Relaxed surfaces of Hg2SeS (P-4m2)

Miller indices refer to the conventional cell with roughly a = 4.3 Å, c = 6.1 Å. A slab's termination, or an adsorbate's site, needn't be the most stable one. Unless it was free, the lattice is the bulk crystal's, which may come from another functional.

A (112) slab (8 Hg, 4 S and 4 Se atoms), relaxed in r2SCAN with the first 8 atoms held:
16
Lattice="6.053 0 0 0 8.5651 0 0 0 20.6681" pbc="T T F"
Hg 1.513 8.52 9.211
Se 3.026 2.149 9.263
Hg 1.513 4.342 9.316
S 3.026 6.431 9.263
Se 0 0.01 11.405
S 0 4.292 11.405
Hg 4.54 6.381 11.353
Hg 4.54 2.203 11.457
Se 0.205 4.333 6.963
S 0.117 8.532 7.061
Hg 5.109 2.129 7.627
Hg 4.973 6.449 7.681
Hg 2.082 0.03 13.041
Hg 1.947 4.274 12.987
S 3.144 2.191 13.607
Se 3.232 6.39 13.705

A (112) slab with Cl added as an adsorbate (1 Cl, 8 Hg, 4 S and 4 Se atoms), relaxed in r2SCAN with the first 8 atoms held:
17
Lattice="6.053 0 0 0 8.5651 0 0 0 20.6681" pbc="T T F"
Se 0.205 4.333 5.713
S 0.117 8.532 5.811
Hg 5.109 2.129 6.377
Hg 4.973 6.449 6.431
Se 3.026 2.149 8.013
S 3.026 6.431 8.013
Hg 1.513 8.52 7.961
Hg 1.513 4.342 8.066
S 5.901 4.316 10
Se 0.116 8.524 10.228
Hg 4.516 1.995 10.318
Hg 4.371 6.553 10.27
S 2.971 2.418 12.217
Hg 0.668 4.295 12.233
Hg 2.631 0.099 12.34
Se 3.003 6.234 12.441
Cl 0.597 4.236 14.547

A (112) slab (8 Hg, 4 S and 4 Se atoms), relaxed in r2SCAN with the first 8 atoms held:
16
Lattice="6.053 0 0 0 8.5651 0 0 0 20.6681" pbc="T T F"
Se 0.205 4.333 5.713
S 0.117 8.532 5.811
Hg 5.109 2.129 6.377
Hg 4.973 6.449 6.431
Se 3.026 2.149 8.013
S 3.026 6.431 8.013
Hg 1.513 8.52 7.961
Hg 1.513 4.342 8.066
S 5.945 4.325 10.077
Se 6.023 0.001 10.17
Hg 4.468 2.181 10.307
Hg 4.367 6.426 10.279
Hg 1.771 4.266 11.69
Hg 1.984 0.059 11.869
S 3.042 2.235 12.407
Se 3.064 6.372 12.551
